Relaxed structures from a DFT study of the Σ5 (110)/(7-10)[001] asymmetric tilt grain boundary in fcc Ir

They can include metastable forms and reference structures, such as a clean host or a free molecule. Learned potentials proposed many of the starting structures, and made any amorphous part.

One form of the boundary (Ir95), relaxed in r2SCAN:
95
Lattice="3.845 0 0 0 13.5941 0.0032 1.9225 -3.4927 26.6906" pbc="T T T"
Ir 1.922 0 0
Ir 1.922 5.435 0.027
Ir 1.922 10.883 0.011
Ir 3.845 6.793 1.345
Ir 3.845 9.517 1.329
Ir 3.845 12.243 1.324
Ir 3.845 1.361 1.387
Ir 3.845 4.074 1.377
Ir 1.922 0.014 2.732
Ir 1.922 2.73 2.714
Ir 1.922 8.137 2.676
Ir 1.922 10.88 2.705
Ir 1.922 5.431 2.754
Ir 3.845 12.228 4.033
Ir 3.845 1.374 4.112
Ir 3.845 4.09 4.123
Ir 3.845 6.76 4.084
Ir 3.845 9.503 4.051
Ir 1.922 8.251 5.282
Ir 1.922 2.69 5.4
Ir 1.922 10.839 5.428
Ir 1.922 0.019 5.466
Ir 1.922 5.367 5.48
Ir 3.845 12.325 6.621
Ir 3.845 9.384 6.815
Ir 3.845 1.368 6.886
Ir 1.922 7.096 7.413
Ir 3.845 5.217 7.506
Ir 1.922 3.237 7.841
Ir 1.922 -0.319 8.213
Ir 1.922 9.323 8.839
Ir 3.845 11.164 8.762
Ir 3.845 7.367 9.16
Ir 1.922 5.402 9.423
Ir 3.845 3.547 9.632
Ir 1.922 1.66 9.953
Ir 3.845 -0.209 10.166
Ir 1.922 11.446 10.522
Ir 3.845 9.496 10.809
Ir 1.922 7.631 11.033
Ir 3.845 5.722 11.315
Ir 1.922 3.819 11.587
Ir 3.845 1.928 11.804
Ir 1.922 0.014 12.127
Ir 3.845 11.73 12.36
Ir 1.922 9.81 12.679
Ir 3.845 7.893 12.991
Ir 1.922 6.012 13.209
Ir 3.845 4.096 13.483
Ir 1.922 2.214 13.701
Ir 3.845 0.298 14.012
Ir 1.922 -1.622 14.331
Ir 3.845 10.093 14.565
Ir 1.922 8.18 14.887
Ir 3.845 6.288 15.105
Ir 1.922 4.386 15.376
Ir 3.845 2.477 15.658
Ir 1.922 0.612 15.883
Ir 3.845 -1.338 16.17
Ir 1.922 10.317 16.525
Ir 3.845 8.448 16.738
Ir 1.922 6.56 17.06
Ir 3.845 4.705 17.269
Ir 1.922 2.741 17.531
Ir 1.922 -1.057 17.929
Ir 3.845 0.784 17.852
Ir 3.845 10.426 18.479
Ir 3.845 6.871 18.851
Ir 1.922 4.891 19.185
Ir 3.845 3.012 19.278
Ir 1.922 8.739 19.805
Ir 1.922 0.723 19.877
Ir 1.922 -2.217 20.07
Ir 3.845 4.74 21.211
Ir 3.845 10.089 21.226
Ir 3.845 -0.732 21.263
Ir 3.845 7.417 21.291
Ir 3.845 1.856 21.41
Ir 1.922 0.604 22.641
Ir 1.922 3.348 22.607
Ir 1.922 6.018 22.568
Ir 1.922 8.734 22.58
Ir 1.922 -2.12 22.658
Ir 3.845 4.677 23.937
Ir 3.845 -0.773 23.986
Ir 3.845 1.971 24.015
Ir 3.845 7.377 23.978
Ir 3.845 10.094 23.96
Ir 1.922 3.314 25.347
Ir 1.922 6.034 25.315
Ir 1.922 8.746 25.304
Ir 1.922 -2.135 25.367
Ir 1.922 0.591 25.362
Ir 3.845 -0.776 26.68
Ir 3.845 4.673 26.664

One form of the boundary (Ir192), relaxed in r2SCAN:
192
Lattice="7.69 0 0.0014 3.845 13.5941 -0.0011 -1.9271 4.539 26.8879" pbc="T T T"
Ir 2.882 8.835 0.64
Ir 2.885 0.682 0.655
Ir 6.727 0.688 0.658
Ir 2.883 3.396 0.721
Ir 6.73 3.402 0.739
Ir 2.881 6.117 0.678
Ir 6.731 6.118 0.685
Ir 6.73 8.837 0.665
Ir 6.727 11.549 0.668
Ir 10.575 11.555 0.655
Ir 4.801 4.766 2.032
Ir 4.812 7.472 2.028
Ir 8.648 7.469 2.047
Ir 4.8 10.187 1.986
Ir 8.658 10.185 1.987
Ir 4.803 12.917 2.034
Ir 8.655 12.919 2.038
Ir 0.975 2.048 2.066
Ir 4.793 2.045 2.064
Ir 8.658 4.767 2.051
Ir 2.887 8.828 3.317
Ir 2.885 0.654 3.375
Ir 6.728 0.681 3.377
Ir 2.887 6.131 3.405
Ir 6.725 6.12 3.411
Ir 6.727 8.825 3.361
Ir 6.728 11.521 3.401
Ir 2.885 11.572 3.383
Ir 2.885 3.398 3.452
Ir 6.727 3.418 3.467
Ir 4.768 10.245 4.638
Ir 8.691 10.248 4.636
Ir 0.965 2.03 4.799
Ir 4.802 2.031 4.801
Ir 0.961 4.76 4.783
Ir 4.809 4.762 4.781
Ir 4.877 7.442 4.799
Ir 8.579 7.442 4.792
Ir 4.814 12.877 4.758
Ir 8.644 12.877 4.76
Ir 2.883 8.806 5.967
Ir 6.729 14.32 5.987
Ir 10.573 14.347 5.994
Ir 2.883 6.089 6.073
Ir 6.73 11.42 6.147
Ir 6.729 3.368 6.199
Ir 2.884 11.537 6.157
Ir 2.883 3.361 6.252
Ir 5.291 9.097 6.791
Ir 8.163 9.094 6.788
Ir 6.727 6.932 6.862
Ir 0.871 5.036 7.318
Ir 4.895 5.033 7.317
Ir 0.961 1.746 7.574
Ir 4.805 1.754 7.571
Ir 6.729 13.17 8.141
Ir 4.818 11.311 8.205
Ir 8.641 11.311 8.205
Ir 2.885 13.176 8.156
Ir 2.884 9.332 8.526
Ir 4.825 7.381 8.79
Ir 8.632 7.382 8.791
Ir 6.73 9.382 8.816
Ir 2.883 5.525 9.032
Ir 6.728 5.485 9.101
Ir 0.956 3.613 9.435
Ir 4.811 3.614 9.437
Ir 2.885 1.771 9.575
Ir 6.728 1.768 9.583
Ir 4.808 13.43 9.926
Ir 8.65 13.43 9.925
Ir 2.885 11.489 10.175
Ir 6.729 11.514 10.239
Ir 4.734 9.606 10.445
Ir 8.724 9.607 10.445
Ir 2.883 7.675 10.655
Ir 6.728 7.66 10.752
Ir 0.98 5.793 11.006
Ir 4.787 5.793 11.007
Ir 2.883 3.891 11.254
Ir 6.729 3.899 11.265
Ir 0.96 1.975 11.555
Ir 4.807 1.975 11.554
Ir 2.884 13.689 11.776
Ir 6.729 13.699 11.787
Ir 4.806 11.783 12.094
Ir 8.652 11.784 12.094
Ir 2.884 9.861 12.394
Ir 6.729 9.859 12.361
Ir 0.957 7.978 12.613
Ir 4.811 7.979 12.613
Ir 2.884 6.074 12.917
Ir 6.729 6.056 12.927
Ir 0.962 4.168 13.137
Ir 4.806 4.168 13.137
Ir 2.884 15.862 13.443
Ir 6.729 15.862 13.443
Ir 4.807 13.961 13.752
Ir 8.651 13.961 13.752
Ir 2.884 12.074 13.962
Ir 6.729 12.055 13.972
Ir 4.802 10.151 14.276
Ir 8.656 10.151 14.276
Ir 2.884 8.27 14.528
Ir 6.729 8.268 14.495
Ir 0.96 6.346 14.795
Ir 4.807 6.346 14.795
Ir 2.884 4.43 15.102
Ir 6.729 4.44 15.113
Ir 4.805 16.154 15.335
Ir 8.653 16.154 15.334
Ir 2.884 14.23 15.624
Ir 6.729 14.239 15.635
Ir 4.826 12.337 15.881
Ir 8.633 12.337 15.882
Ir 2.884 10.47 16.137
Ir 6.729 10.455 16.234
Ir 0.889 8.523 16.444
Ir 4.878 8.524 16.444
Ir 2.884 6.615 16.65
Ir 6.728 6.641 16.713
Ir 0.963 4.7 16.963
Ir 4.805 4.699 16.963
Ir 2.885 16.361 17.306
Ir 6.728 16.359 17.314
Ir 4.801 14.515 17.452
Ir 8.657 14.517 17.454
Ir 2.885 12.644 17.787
Ir 6.73 12.604 17.857
Ir 2.883 8.748 18.073
Ir 0.981 10.748 18.098
Ir 4.788 10.749 18.099
Ir 6.728 8.797 18.363
Ir 2.884 4.959 18.748
Ir 6.728 4.953 18.732
Ir 0.972 6.819 18.684
Ir 4.795 6.818 18.684
Ir 4.807 16.375 19.318
Ir 8.651 16.384 19.315
Ir 4.718 13.097 19.572
Ir 8.741 13.094 19.571
Ir 2.886 11.198 20.027
Ir 1.45 9.036 20.101
Ir 4.321 9.033 20.097
Ir 6.73 14.769 20.637
Ir 6.728 6.593 20.732
Ir 2.882 6.709 20.742
Ir 2.884 14.761 20.69
Ir 6.729 12.04 20.816
Ir -0.96 3.783 20.895
Ir 2.884 3.81 20.902
Ir 6.73 9.324 20.922
Ir 0.969 5.253 22.129
Ir 4.799 5.253 22.131
Ir 1.034 10.687 22.097
Ir 4.736 10.688 22.09
Ir 4.804 13.368 22.108
Ir 8.652 13.369 22.106
Ir 4.811 16.098 22.088
Ir 8.648 16.1 22.09
Ir 0.922 7.882 22.252
Ir 4.845 7.885 22.251
Ir 2.886 14.711 23.422
Ir 6.727 14.732 23.437
Ir 2.885 6.608 23.488
Ir 6.727 6.558 23.506
Ir 2.886 9.304 23.528
Ir 2.888 12.009 23.478
Ir 6.726 11.998 23.484
Ir 2.884 17.448 23.511
Ir 6.728 17.475 23.514
Ir 6.726 9.302 23.572
Ir 0.965 10.661 24.842
Ir 0.955 13.363 24.838
Ir 4.82 16.084 24.825
Ir 8.638 16.081 24.823
Ir 0.957 5.211 24.851
Ir 4.81 5.213 24.855
Ir 0.954 7.944 24.902
Ir 4.813 7.943 24.903
Ir 4.801 10.657 24.861
Ir 4.812 13.363 24.857
Ir -0.962 6.575 26.234
Ir 2.886 6.581 26.221
Ir 2.883 9.293 26.224
Ir 6.73 9.294 26.249
Ir 2.882 12.011 26.204
Ir 6.732 12.012 26.211
Ir 2.883 14.728 26.15
Ir 6.73 14.734 26.168
Ir 2.885 17.442 26.231
Ir 6.727 17.447 26.233

One form of the boundary (Ir90), relaxed in r2SCAN:
90
Lattice="3.845 0 0 0 13.5941 -0.0074 0 -2.1404 25.2976" pbc="T T T"
Ir 0 1.354 0.029
Ir 0 6.797 0
Ir 0 9.518 0.011
Ir 1.922 -0.005 1.348
Ir 1.922 8.166 1.33
Ir 1.922 10.876 1.34
Ir 1.922 2.716 1.353
Ir 1.922 5.438 1.368
Ir 0 4.055 2.685
Ir 0 6.816 2.732
Ir 0 9.535 2.725
Ir 0 12.244 2.685
Ir 0 1.329 2.765
Ir 1.922 -0.016 4.121
Ir 1.922 2.675 4.08
Ir 1.922 5.434 4.073
Ir 1.922 8.171 4.065
Ir 1.922 10.915 4.072
Ir 0 4.164 5.269
Ir 0 9.552 5.402
Ir 0 12.166 5.397
Ir 0 1.283 5.485
Ir 0 6.771 5.491
Ir 1.922 8.382 6.612
Ir 1.922 5.194 6.833
Ir 0 3.026 7.412
Ir 1.922 1.184 7.477
Ir 0 12.835 7.754
Ir 1.922 10.851 7.941
Ir 0 8.963 8.274
Ir 1.922 7.042 8.707
Ir 0 5.218 8.835
Ir 1.922 3.263 9.166
Ir 0 1.332 9.421
Ir 1.922 -0.534 9.596
Ir 0 11.153 9.832
Ir 1.922 9.276 10.176
Ir 0 7.353 10.49
Ir 1.922 5.404 10.784
Ir 0 3.537 11.024
Ir 1.922 1.622 11.315
Ir 0 -0.293 11.565
Ir 1.922 11.439 11.791
Ir 0 9.541 12.112
Ir 1.922 7.651 12.322
Ir 0 5.72 12.648
Ir 1.922 3.789 12.974
Ir 0 1.899 13.184
Ir 1.922 0.001 13.505
Ir 0 11.733 13.732
Ir 1.922 9.818 13.981
Ir 0 7.903 14.273
Ir 1.922 6.036 14.512
Ir 0 4.087 14.806
Ir 1.922 2.164 15.12
Ir 0 0.287 15.465
Ir 1.922 11.974 15.701
Ir 0 10.108 15.876
Ir 1.922 8.177 16.131
Ir 0 6.222 16.461
Ir 1.922 4.398 16.59
Ir 0 2.477 17.023
Ir 1.922 0.589 17.356
Ir 0 -1.395 17.543
Ir 1.922 10.256 17.819
Ir 0 8.414 17.884
Ir 1.922 6.246 18.464
Ir 1.922 3.058 18.684
Ir 0 4.669 19.805
Ir 0 10.157 19.811
Ir 0 -0.726 19.9
Ir 0 1.888 19.895
Ir 0 7.275 20.027
Ir 1.922 0.525 21.224
Ir 1.922 3.269 21.232
Ir 1.922 6.006 21.224
Ir 1.922 8.765 21.216
Ir 1.922 11.456 21.176
Ir 0 10.111 22.531
Ir 0 -0.804 22.611
Ir 0 1.905 22.571
Ir 0 4.624 22.564
Ir 0 7.385 22.611
Ir 1.922 6.002 23.928
Ir 1.922 8.724 23.944
Ir 1.922 11.445 23.949
Ir 1.922 0.564 23.956
Ir 1.922 3.274 23.966
Ir 0 1.922 25.285
Ir 0 10.086 25.268

One form of the boundary (Ir92), relaxed in r2SCAN:
92
Lattice="3.845 0 0 0 13.5941 0.0056 0 -4.5415 25.7824" pbc="T T T"
Ir 1.922 0 0
Ir 1.922 8.144 0.067
Ir 1.922 10.848 0.064
Ir 0 1.347 1.298
Ir 0 4.107 1.328
Ir 0 6.817 1.386
Ir 0 9.484 1.382
Ir 0 12.223 1.394
Ir 1.922 2.71 2.613
Ir 1.922 5.435 2.627
Ir 1.922 -0.012 2.687
Ir 1.922 10.89 2.765
Ir 1.922 8.152 2.882
Ir 0 1.386 3.989
Ir 0 4.06 3.977
Ir 0 9.633 4.048
Ir 0 12.278 4.19
Ir 0 7.089 4.637
Ir 1.922 5.365 5.216
Ir 1.922 2.653 5.251
Ir 1.922 0.094 5.357
Ir 1.922 11.138 5.901
Ir 0 9.38 6.487
Ir 1.922 7.502 6.621
Ir 0 5.618 6.975
Ir 0 1.778 7.087
Ir 1.922 3.771 7.389
Ir 1.922 -0.099 7.793
Ir 0 11.575 7.905
Ir 1.922 9.701 8.238
Ir 0 7.78 8.57
Ir 1.922 5.927 8.883
Ir 0 4.011 9.125
Ir 1.922 2.042 9.324
Ir 0 0.166 9.581
Ir 1.922 -1.725 9.869
Ir 0 9.961 10.156
Ir 1.922 8.093 10.466
Ir 0 6.167 10.761
Ir 1.922 4.254 10.992
Ir 0 2.344 11.242
Ir 1.922 0.436 11.514
Ir 0 -1.458 11.789
Ir 1.922 10.252 12.09
Ir 0 8.352 12.342
Ir 1.922 6.45 12.656
Ir 0 4.532 12.892
Ir 1.922 2.613 13.128
Ir 0 0.711 13.442
Ir 1.922 -1.188 13.695
Ir 0 10.522 13.996
Ir 1.922 8.627 14.27
Ir 0 6.719 14.542
Ir 1.922 4.809 14.792
Ir 0 2.896 15.024
Ir 1.922 0.97 15.319
Ir 0 -0.898 15.628
Ir 1.922 10.788 15.915
Ir 0 8.897 16.204
Ir 1.922 7.021 16.46
Ir 0 5.052 16.659
Ir 1.922 3.136 16.902
Ir 0 1.284 17.214
Ir 1.922 -0.638 17.546
Ir 0 -2.512 17.879
Ir 1.922 9.163 17.992
Ir 1.922 5.293 18.395
Ir 0 7.285 18.698
Ir 0 3.446 18.81
Ir 1.922 1.562 19.163
Ir 0 -0.317 19.298
Ir 1.922 -2.075 19.883
Ir 1.922 8.969 20.427
Ir 1.922 6.411 20.533
Ir 1.922 3.698 20.568
Ir 0 1.974 21.147
Ir 0 -3.215 21.594
Ir 0 -0.57 21.737
Ir 0 5.003 21.807
Ir 0 7.677 21.795
Ir 1.922 0.911 22.902
Ir 1.922 -1.826 23.019
Ir 1.922 9.075 23.098
Ir 1.922 3.629 23.157
Ir 1.922 6.354 23.172
Ir 0 -3.159 24.39
Ir 0 -0.421 24.403
Ir 0 2.246 24.398
Ir 0 4.957 24.457
Ir 0 7.716 24.487
Ir 1.922 -1.785 25.72
Ir 1.922 0.92 25.718
